Relaxed structures: Ia-3 Pr2O3(110) on P42/mnm SnO2(100)

1 cell of Pr2O3(110) on 6 of SnO2(100), with [1-11] along [001]; the film is strained by +3.8% and −1.0% in the plane and −1.4% along its normal. The learned potential PET-MAD placed the film on the substrate, for up to three pairs of terminations. DFT then relaxed up to 6 Å on each side of the interface, with the rest of the substrate held and the rest of the film rigid, and the same atoms of each slab alone.

The interface (156 O, 40 Pr and 48 Sn atoms), relaxed in r2SCAN+rVV10:
244
Lattice="-9.6145 0 0 -3.2048 -9.5039 0 0 0 51.84" pbc="T T F"
O -9.615 -7.779 6.54
O -6.41 -7.779 6.54
O -3.206 -7.779 6.54
O -9.615 -3.027 6.54
O -6.41 -3.027 6.54
O -3.206 -3.027 6.54
Sn -11.218 -7.183 7.575
Sn -8.013 -7.183 7.575
Sn -4.808 -7.183 7.575
Sn -8.013 -2.431 7.575
Sn -4.808 -2.431 7.575
Sn -1.603 -2.431 7.575
O -9.614 -6.079 8.434
O -6.41 -6.079 8.434
O -3.205 -6.079 8.434
O -9.614 -1.327 8.434
O -6.41 -1.327 8.434
O -3.205 -1.327 8.434
O -11.218 -8.531 9.092
O -8.013 -8.531 9.092
O -4.809 -8.531 9.092
O -8.013 -3.779 9.092
O -4.809 -3.779 9.092
O -1.604 -3.779 9.092
Sn -9.616 -9.499 9.976
Sn -6.411 -9.499 9.976
Sn -3.206 -9.499 9.976
Sn -9.616 -4.747 9.976
Sn -6.411 -4.747 9.976
Sn -3.206 -4.747 9.976
O -11.218 -5.681 10.884
O -8.013 -5.681 10.884
O -4.809 -5.681 10.884
O -8.013 -0.93 10.884
O -4.809 -0.93 10.884
O -1.604 -0.93 10.884
O -9.614 -8.053 11.436
O -6.41 -8.053 11.436
O -3.205 -8.053 11.436
O -9.614 -3.301 11.436
O -6.41 -3.301 11.436
O -3.205 -3.301 11.436
Sn -11.217 -7.128 12.348
Sn -8.012 -7.128 12.348
Sn -4.807 -7.128 12.348
Sn -8.012 -2.376 12.348
Sn -4.807 -2.376 12.348
Sn -1.602 -2.376 12.348
O -9.614 -6.204 13.272
O -6.41 -6.204 13.272
O -3.205 -6.204 13.272
O -9.614 -1.452 13.272
O -6.41 -1.452 13.272
O -3.205 -1.452 13.272
O -11.217 -8.58 13.801
O -8.012 -8.58 13.801
O -4.807 -8.58 13.801
O -8.012 -3.828 13.801
O -4.807 -3.828 13.801
O -1.602 -3.828 13.801
Sn -9.614 -4.752 14.725
Sn -6.41 -4.752 14.725
Sn -3.205 -4.752 14.725
Sn -6.41 0 14.725
Sn -3.205 0 14.725
Sn 0 0 14.725
O -11.217 -5.676 15.648
O -8.012 -5.676 15.648
O -4.807 -5.676 15.648
O -8.012 -0.923 15.648
O -4.807 -0.923 15.648
O -1.602 -0.923 15.648
O -9.614 -8.052 16.177
O -6.41 -8.052 16.177
O -3.205 -8.052 16.177
O -9.614 -3.3 16.177
O -6.41 -3.3 16.177
O -3.205 -3.3 16.177
Sn -11.217 -7.128 17.101
Sn -8.012 -7.128 17.101
Sn -4.807 -7.128 17.101
Sn -8.012 -2.376 17.101
Sn -4.807 -2.376 17.101
Sn -1.602 -2.376 17.101
O -9.614 -6.204 18.024
O -6.41 -6.204 18.024
O -3.205 -6.204 18.024
O -9.614 -1.452 18.024
O -6.41 -1.452 18.024
O -3.205 -1.452 18.024
O -11.217 -8.58 18.553
O -8.012 -8.58 18.553
O -4.807 -8.58 18.553
O -8.012 -3.828 18.553
O -4.807 -3.828 18.553
O -1.602 -3.828 18.553
Sn -9.614 -4.752 19.477
Sn -6.41 -4.752 19.477
Sn -3.205 -4.752 19.477
Sn -6.41 0 19.477
Sn -3.205 0 19.477
Sn 0 0 19.477
O -11.219 -5.696 20.354
O -8.005 -5.672 20.393
O -4.813 -5.668 20.405
O -4.802 -0.951 20.39
O -8.024 -0.934 20.402
O -1.603 -0.939 20.362
O -3.251 -8.063 20.949
O -9.588 -8.079 20.953
O -6.396 -8.051 20.982
O -9.613 -3.325 20.95
O -6.421 -3.325 20.951
O -3.218 -3.332 20.954
Sn -11.236 -7.162 21.784
Sn -1.607 -2.362 21.796
Sn -7.976 -7.074 21.879
Sn -4.822 -7.052 21.925
Sn -8.016 -2.404 21.875
Sn -4.83 -2.416 21.872
O -9.659 -6.16 22.631
O -3.156 -6.122 22.715
O -9.632 -1.409 22.74
O -6.429 -1.39 22.692
O -3.207 -1.412 22.685
O -6.404 -6.118 22.878
O -1.601 -3.684 23.33
O -4.8 -8.476 23.402
O -11.249 -8.43 23.405
O -8.035 -8.441 23.399
O -8.024 -3.694 23.461
O -4.825 -3.684 23.495
Sn -9.622 -4.805 24.07
Sn -3.25 -0.061 24.145
Sn -3.186 -4.714 24.196
Sn -6.44 -0.038 24.177
Sn -9.62 -0.093 24.259
Sn -6.386 -4.81 24.671
O -8.21 -5.724 25.126
O -4.854 -0.828 25.117
O -1.672 -0.685 25.249
O -4.557 -5.647 25.265
O -11.178 -5.297 25.306
O -7.988 -0.681 25.274
O -6.649 -3.86 26.389
Pr -2.947 -6.98 27.152
O -3.24 -2.383 27.238
Pr -8.962 -5.049 27.431
Pr -5.483 -1.94 27.462
O -5.296 -7.236 27.583
Pr -2.361 -0.102 27.585
O -7.81 -9.273 27.744
O -3.154 -9.16 27.708
O -10.293 -6.819 27.744
O -9.806 -3.457 28.86
O -3.196 -5.728 29.054
Pr -5.617 -5.636 29.104
Pr -9.114 -8.205 29.244
Pr -2.6 -3.372 29.23
O -6.847 -0.898 29.201
O -7.972 -5.841 29.292
O -5.043 -3.277 29.445
Pr -9.149 -1.153 29.5
O -1.984 -1.079 29.658
Pr -9.182 -4.704 31.043
O -7.931 -9.329 31.122
O -5.233 -6.753 31.084
O -10.042 -7.04 31.234
Pr -2.745 -6.657 31.242
Pr -5.945 -1.884 31.229
O -3.095 -9.071 31.32
O -1.841 -4.315 31.391
O -8.269 -2.483 31.425
Pr -5.587 -9.143 31.499
O -5.086 -3.414 32.902
Pr -8.801 -7.997 32.987
O -8.159 -5.546 33.009
O -1.789 -1.32 33.082
Pr -5.787 -5.754 33.213
Pr -8.996 -1.003 33.211
O -6.591 -0.677 33.342
O -3.416 -5.958 33.412
Pr -2.775 -3.508 33.435
O -6.493 -8.091 33.523
Pr -6.012 -2.359 34.939
O -3.325 -9.037 34.983
O -9.742 -7.18 35.022
O -8.47 -2.432 35.113
Pr -8.854 -4.865 35.171
O -1.543 -4.443 35.228
Pr -2.465 -0.13 35.159
O -6.369 -4.727 35.333
O -3.663 -2.192 35.324
Pr -2.436 -6.83 35.396
O -6.601 -8.193 36.805
O -6.348 -1.005 36.888
Pr -8.804 -0.857 36.885
O -3.636 -5.593 37.045
Pr -8.993 -8.13 37.121
Pr -2.583 -3.372 37.122
O -1.529 -1.153 37.198
O -11.382 -8.064 37.439
Pr -5.978 -5.897 37.357
O -8.43 -5.753 37.356
Pr -5.937 -9.423 38.848
O -11.12 -4.557 38.918
O -8.414 -2.03 38.911
O -3.624 -2.308 39.015
Pr -2.704 -6.618 39.084
O -6.312 -4.327 39.132
Pr -5.927 -1.892 39.072
O -8.244 -9.071 39.221
O -5.045 -7.218 39.256
Pr -8.77 -4.394 39.303
O -11.444 -8.145 40.77
Pr -2.406 -3.216 40.859
O -1.746 -0.783 40.859
O -8.179 -6.052 40.985
Pr -5.774 -5.732 41.061
Pr -8.98 -1.004 41.057
O -3.374 -5.412 41.15
Pr -9.147 -8.258 41.264
O -6.585 -1.196 41.291
O -9.679 -3.353 41.358
Pr -2.772 -7.046 42.832
O -6.492 -4.295 42.93
O -3.36 -2.368 42.895
O -5.202 -7.126 42.957
Pr -8.823 -4.829 43.139
Pr -2.422 -0.036 43.054
O -12.778 -9.491 43.202
O -7.986 -9.139 43.226
O -10.009 -6.989 43.263
Pr -5.723 -2 43.447
O -3.098 -5.579 44.587
O -9.723 -3.21 44.568
Pr -5.538 -5.487 44.745
Pr -8.975 -8.067 44.944
Pr -2.612 -3.29 44.888
O -7.776 -6.162 45.007
O -6.984 -0.595 44.98
O -1.962 -0.961 45.143
O -4.908 -3.326 45.202
Pr -9.262 -1.109 45.174

The strained slab of Ia-3 Pr2O3(110) alone (60 O and 40 Pr atoms), relaxed in r2SCAN+rVV10:
100
Lattice="-9.6145 0 0 -3.2048 -9.5039 0 0 0 32" pbc="T T F"
Pr -2.865 -7.237 7.085
O -6.711 -4.143 7.106
O -3.242 -2.431 7.059
O -5.192 -7.301 7.259
O -10.181 -6.836 7.314
Pr -8.838 -4.925 7.299
Pr -2.423 -0.188 7.316
O -12.755 -9.387 7.478
O -7.848 -9.376 7.48
Pr -5.521 -2.122 7.479
O -9.799 -3.487 8.743
Pr -5.646 -5.624 8.765
O -3.17 -5.806 8.857
Pr -9.085 -8.205 8.995
O -8.003 -5.937 9.143
Pr -2.584 -3.416 9.077
O -6.869 -0.919 9.062
O -4.945 -3.284 9.409
Pr -9.175 -1.207 9.384
O -2.03 -1.056 9.415
O -7.959 -9.318 10.92
O -5.274 -6.764 10.886
Pr -9.194 -4.764 10.883
O -10.083 -7.084 11.023
O -3.131 -9.09 11.14
Pr -2.8 -6.67 11.078
Pr -5.965 -1.878 11.103
O -1.854 -4.343 11.226
Pr -5.624 -9.131 11.305
O -8.286 -2.521 11.284
O -5.122 -3.43 12.73
Pr -8.837 -8.013 12.815
O -8.195 -5.562 12.836
O -1.824 -1.336 12.909
Pr -5.823 -5.77 13.04
Pr -9.031 -1.019 13.038
O -3.451 -5.974 13.24
O -6.627 -0.694 13.169
Pr -2.81 -3.524 13.263
O -6.528 -8.107 13.351
O -3.361 -9.053 14.81
O -9.778 -7.196 14.849
Pr -6.047 -2.375 14.766
O -8.505 -2.448 14.94
Pr -8.889 -4.881 14.998
Pr -2.5 -0.146 14.986
O -1.579 -4.46 15.056
Pr -2.471 -6.846 15.224
O -6.404 -4.743 15.16
O -3.699 -2.209 15.151
O -6.637 -8.209 16.632
O -6.383 -1.021 16.716
Pr -8.839 -0.873 16.713
Pr -9.028 -8.146 16.948
O -3.672 -5.609 16.872
Pr -2.619 -3.388 16.949
O -1.564 -1.169 17.026
Pr -6.013 -5.913 17.184
O -8.466 -5.769 17.184
O -11.417 -8.08 17.266
Pr -5.973 -9.44 18.676
O -11.155 -4.573 18.746
O -8.45 -2.046 18.739
O -3.659 -2.325 18.843
Pr -2.739 -6.634 18.912
Pr -5.963 -1.908 18.899
O -8.28 -9.087 19.049
O -6.348 -4.344 18.959
O -5.08 -7.234 19.084
Pr -8.805 -4.41 19.131
O -11.479 -8.161 20.597
Pr -2.441 -3.232 20.686
O -1.782 -0.799 20.687
O -8.214 -6.068 20.812
Pr -5.81 -5.748 20.888
Pr -9.016 -1.02 20.884
O -3.409 -5.428 20.978
Pr -9.183 -8.274 21.091
O -6.62 -1.213 21.119
O -9.714 -3.369 21.186
Pr -2.807 -7.062 22.659
O -3.395 -2.384 22.723
O -5.237 -7.142 22.784
O -6.528 -4.311 22.758
Pr -2.458 -0.052 22.881
Pr -8.859 -4.845 22.967
O -9.609 -0.004 23.03
O -8.021 -9.155 23.054
O -10.045 -7.005 23.091
Pr -5.759 -2.016 23.275
O -3.133 -5.595 24.414
O -9.759 -3.226 24.396
Pr -5.573 -5.503 24.572
Pr -2.648 -3.307 24.716
Pr -9.011 -8.083 24.772
O -7.811 -6.178 24.835
O -7.02 -0.611 24.807
O -4.943 -3.343 25.03
Pr -9.297 -1.125 25.002
O -1.998 -0.977 24.971

The interface (156 O, 40 Pr and 48 Sn atoms), relaxed in r2SCAN+rVV10:
244
Lattice="-9.6145 0 0 -3.2048 -9.5039 0 0 0 53.76" pbc="T T F"
O -9.615 -7.779 7.418
O -6.41 -7.779 7.418
O -3.206 -7.779 7.418
O -9.615 -3.027 7.418
O -6.41 -3.027 7.418
O -3.206 -3.027 7.418
Sn -11.218 -7.183 8.452
Sn -8.013 -7.183 8.452
Sn -4.808 -7.183 8.452
Sn -8.013 -2.431 8.452
Sn -4.808 -2.431 8.452
Sn -1.603 -2.431 8.452
O -9.614 -6.079 9.311
O -6.41 -6.079 9.311
O -3.205 -6.079 9.311
O -9.614 -1.327 9.311
O -6.41 -1.327 9.311
O -3.205 -1.327 9.311
O -11.218 -8.531 9.969
O -8.013 -8.531 9.969
O -4.809 -8.531 9.969
O -8.013 -3.779 9.969
O -4.809 -3.779 9.969
O -1.604 -3.779 9.969
Sn -9.616 -9.499 10.854
Sn -6.411 -9.499 10.854
Sn -3.206 -9.499 10.854
Sn -9.616 -4.747 10.854
Sn -6.411 -4.747 10.854
Sn -3.206 -4.747 10.854
O -11.218 -5.681 11.761
O -8.013 -5.681 11.761
O -4.809 -5.681 11.761
O -8.013 -0.93 11.761
O -4.809 -0.93 11.761
O -1.604 -0.93 11.761
O -9.614 -8.053 12.313
O -6.41 -8.053 12.313
O -3.205 -8.053 12.313
O -9.614 -3.301 12.313
O -6.41 -3.301 12.313
O -3.205 -3.301 12.313
Sn -11.217 -7.128 13.225
Sn -8.012 -7.128 13.225
Sn -4.807 -7.128 13.225
Sn -8.012 -2.376 13.225
Sn -4.807 -2.376 13.225
Sn -1.602 -2.376 13.225
O -9.614 -6.204 14.149
O -6.41 -6.204 14.149
O -3.205 -6.204 14.149
O -9.614 -1.452 14.149
O -6.41 -1.452 14.149
O -3.205 -1.452 14.149
O -11.217 -8.58 14.678
O -8.012 -8.58 14.678
O -4.807 -8.58 14.678
O -8.012 -3.828 14.678
O -4.807 -3.828 14.678
O -1.602 -3.828 14.678
Sn -9.614 -4.752 15.601
Sn -6.41 -4.752 15.601
Sn -3.205 -4.752 15.601
Sn -6.41 0 15.601
Sn -3.205 0 15.601
Sn 0 0 15.601
O -11.217 -5.676 16.525
O -8.012 -5.676 16.525
O -4.807 -5.676 16.525
O -8.012 -0.923 16.525
O -4.807 -0.923 16.525
O -1.602 -0.923 16.525
O -9.614 -8.052 17.054
O -6.41 -8.052 17.054
O -3.205 -8.052 17.054
O -9.614 -3.3 17.054
O -6.41 -3.3 17.054
O -3.205 -3.3 17.054
Sn -11.217 -7.128 17.977
Sn -8.012 -7.128 17.977
Sn -4.807 -7.128 17.977
Sn -8.012 -2.376 17.977
Sn -4.807 -2.376 17.977
Sn -1.602 -2.376 17.977
O -9.614 -6.204 18.901
O -6.41 -6.204 18.901
O -3.205 -6.204 18.901
O -9.614 -1.452 18.901
O -6.41 -1.452 18.901
O -3.205 -1.452 18.901
O -11.217 -8.58 19.43
O -8.012 -8.58 19.43
O -4.807 -8.58 19.43
O -8.012 -3.828 19.43
O -4.807 -3.828 19.43
O -1.602 -3.828 19.43
Sn -9.614 -4.752 20.353
Sn -6.41 -4.752 20.353
Sn -3.205 -4.752 20.353
Sn -6.41 0 20.353
Sn -3.205 0 20.353
Sn 0 0 20.353
O -11.21 -5.711 21.234
O -4.799 -0.964 21.22
O -1.6 -0.937 21.237
O -8.006 -5.68 21.257
O -4.819 -5.668 21.283
O -8.022 -0.929 21.272
O -9.571 -8.088 21.836
O -3.244 -8.07 21.818
O -3.169 -3.354 21.845
O -6.445 -3.325 21.811
O -6.408 -8.059 21.855
O -9.61 -3.325 21.856
Sn -11.221 -7.194 22.671
Sn -4.816 -2.432 22.657
Sn -1.568 -2.316 22.719
Sn -7.968 -7.063 22.753
Sn -4.836 -7.077 22.787
Sn -8.027 -2.357 22.77
O -9.633 -6.153 23.516
O -3.17 -6.136 23.522
O -6.377 -1.393 23.495
O -3.229 -1.401 23.488
O -9.611 -1.357 23.675
O -6.414 -6.094 23.768
O -11.195 -8.449 24.297
O -8.029 -8.425 24.281
O -4.802 -8.442 24.284
O -7.998 -3.7 24.325
O -4.815 -3.664 24.3
O -1.595 -3.639 24.277
Sn -3.216 -0.062 24.938
Sn -9.619 -4.808 24.952
Sn -3.204 -4.759 24.959
Sn -6.415 -0.095 25.002
Sn -12.77 -9.5 25.339
Sn -6.361 -4.626 25.493
O -11.224 -5.56 25.932
O -7.861 -0.936 26.044
O -4.802 -0.826 25.958
O -1.733 -0.762 26.045
O -8.194 -5.464 26.189
O -4.585 -5.496 26.172
O -3.153 -8.535 27.085
O -6.441 -3.56 27.222
Pr -2.483 -6.532 28.016
Pr -5.33 -9.035 28.234
O -2.907 -1.766 28.18
Pr -8.535 -4.235 28.33
Pr -5.096 -1.645 28.264
O -7.594 -8.795 28.469
O -10.777 -4.618 28.636
O -4.472 -6.875 29.021
O -11.011 -7.584 29.864
O -7.756 -5.633 29.923
Pr -1.929 -2.853 29.896
O -8.963 -2.735 30.094
Pr -5.445 -5.193 30.195
O -4.356 -3.123 30.201
O -6.342 -0.771 30.209
Pr -8.628 -0.311 30.182
Pr -8.659 -7.96 30.287
O -1.389 -0.458 30.272
O -4.488 -6.501 31.873
Pr -8.71 -4.369 31.89
O -1.549 -4.206 31.91
O -7.41 -9.13 32
Pr -11.691 -6.547 32.054
Pr -5.293 -1.863 32.064
O -6.368 -4.089 32.212
O -12.197 -8.97 32.304
Pr -5.093 -8.787 32.326
O -9.319 -6.652 32.39
Pr -5.112 -5.28 33.833
O -9.045 -3.17 33.896
O -6.339 -0.643 33.904
O -4.22 -2.892 34
Pr -8.346 -8.086 34.069
Pr -1.917 -3.308 34.057
O -1.532 -0.873 34.117
O -6.004 -7.486 34.241
O -2.805 -5.633 34.207
Pr -8.689 -0.806 34.288
O -9.168 -6.538 35.708
O -6.095 -4.406 35.815
Pr -5.453 -1.955 35.794
O -12.465 -8.632 35.888
Pr -5.258 -8.949 36.017
Pr -8.467 -4.198 36.019
O -7.662 -9.274 36.148
Pr -11.479 -6.444 36.241
O -10.838 -3.994 36.218
O -7.761 -1.861 36.329
Pr -8.242 -7.593 37.745
O -4.512 -2.772 37.828
O -1.314 -0.915 37.789
O -5.784 -7.52 37.919
O -3.096 -5.508 38.034
Pr -5.4 -5.087 37.977
Pr -8.585 -0.318 37.965
O -10.591 -7.759 38.13
O -7.885 -5.225 38.139
Pr -2.204 -3.122 38.202
O -7.653 -1.759 39.611
Pr -5.45 -9.095 39.691
O -7.906 -8.947 39.694
Pr -11.67 -6.58 39.928
O -10.617 -4.359 39.851
Pr -5.261 -1.822 39.927
O -3.11 -8.799 40.004
O -5.824 -4.199 40.162
Pr -8.276 -4.055 40.163
O -2.872 -1.888 40.245
Pr -8.319 -0.532 41.702
O -5.836 -7.9 41.755
O -10.627 -7.65 41.835
O -3.124 -5.394 41.762
Pr -8.31 -8.047 41.891
Pr -1.906 -3.298 41.924
O -7.919 -5.636 41.953
Pr -5.468 -5.555 42.097
O -9.204 -2.765 42.078
O -5.995 -0.917 42.088
O -2.738 -1.757 43.642
O -12.487 -9.122 43.673
Pr -11.801 -6.677 43.687
Pr -5.264 -8.92 43.933
O -6.066 -3.966 43.856
O -10.912 -4.464 44.019
Pr -8.52 -4.241 43.981
O -7.676 -8.721 44.109
Pr -5.13 -1.704 44.227
O -4.536 -6.559 44.282
O -9.048 -2.562 45.46
O -10.794 -7.529 45.62
Pr -1.85 -2.691 45.602
O -7.6 -5.82 45.685
Pr -5.41 -5.089 45.772
Pr -8.638 -0.337 45.78
O -4.103 -3.264 45.911
O -6.282 -0.61 45.876
Pr -8.661 -7.922 46.008
O -1.44 -0.407 45.958

The strained slab of Ia-3 Pr2O3(110) alone (60 O and 40 Pr atoms), relaxed in r2SCAN+rVV10:
100
Lattice="-9.6145 0 0 -3.2048 -9.5039 0 0 0 32" pbc="T T F"
O -2.76 -1.612 6.981
O -12.449 -9.006 7.055
Pr -2.308 -6.729 7.144
O -6.284 -3.496 7.219
Pr -5.242 -8.949 7.338
O -10.786 -4.644 7.395
Pr -8.462 -4.128 7.36
O -7.556 -8.678 7.53
Pr -4.999 -1.553 7.494
O -4.436 -6.557 7.677
Pr -1.863 -2.825 8.778
O -7.766 -5.547 8.948
O -10.961 -7.436 9.047
O -9.011 -2.722 9.044
Pr -5.435 -4.931 9.055
Pr -8.628 -0.263 9.164
O -4.19 -2.863 9.275
O -6.304 -0.646 9.278
O -1.465 -0.404 9.345
Pr -8.616 -7.843 9.383
O -4.466 -6.372 10.812
Pr -8.684 -4.269 10.928
O -1.518 -4.078 10.886
O -7.401 -8.994 11.063
Pr -11.696 -6.445 11.134
Pr -5.255 -1.723 11.139
O -6.325 -3.942 11.179
O -12.228 -8.831 11.366
Pr -5.065 -8.656 11.367
O -9.282 -6.51 11.454
Pr -5.103 -5.156 12.858
O -9.037 -3.046 12.922
O -6.33 -0.518 12.929
O -4.212 -2.767 13.025
Pr -8.337 -7.961 13.094
Pr -1.909 -3.184 13.082
O -1.524 -0.748 13.142
O -2.796 -5.508 13.232
O -5.996 -7.361 13.266
Pr -8.681 -0.682 13.313
O -9.159 -6.414 14.734
O -6.087 -4.281 14.84
Pr -5.444 -1.831 14.819
O -12.457 -8.508 14.913
Pr -5.25 -8.824 15.042
Pr -8.459 -4.074 15.044
O -7.654 -9.15 15.173
O -10.83 -3.869 15.243
Pr -11.471 -6.32 15.266
O -7.753 -1.737 15.354
Pr -8.234 -7.468 16.77
O -1.306 -0.79 16.814
O -5.776 -7.395 16.944
O -4.503 -2.647 16.853
Pr -5.392 -4.963 17.002
Pr -8.576 -0.193 16.99
O -3.088 -5.384 17.059
O -10.583 -7.635 17.155
O -7.877 -5.101 17.164
Pr -2.196 -2.997 17.228
O -7.644 -1.634 18.636
Pr -5.442 -8.97 18.716
O -7.898 -8.823 18.72
O -10.609 -4.234 18.876
O -3.102 -8.674 19.029
Pr -11.662 -6.456 18.953
Pr -5.253 -1.697 18.952
O -5.816 -4.075 19.188
Pr -8.268 -3.93 19.188
O -2.864 -1.764 19.27
Pr -8.31 -0.408 20.727
O -5.828 -7.776 20.78
O -3.116 -5.27 20.787
Pr -8.302 -7.923 20.917
O -10.619 -7.525 20.86
Pr -1.898 -3.174 20.949
O -7.911 -5.512 20.979
Pr -5.46 -5.43 21.123
O -9.196 -2.641 21.104
O -5.986 -0.793 21.114
O -12.479 -8.998 22.698
Pr -11.793 -6.553 22.712
O -2.729 -1.633 22.667
O -6.058 -3.841 22.881
Pr -5.255 -8.796 22.959
O -10.904 -4.34 23.044
Pr -8.512 -4.117 23.006
O -7.668 -8.597 23.134
O -4.528 -6.435 23.308
Pr -5.121 -1.579 23.253
O -9.04 -2.438 24.485
O -10.786 -7.405 24.646
Pr -1.842 -2.567 24.628
O -7.592 -5.696 24.71
Pr -5.401 -4.965 24.797
Pr -8.63 -0.212 24.805
O -4.094 -3.14 24.937
O -6.273 -0.485 24.901
Pr -8.652 -7.798 25.033
O -1.432 -0.282 24.984
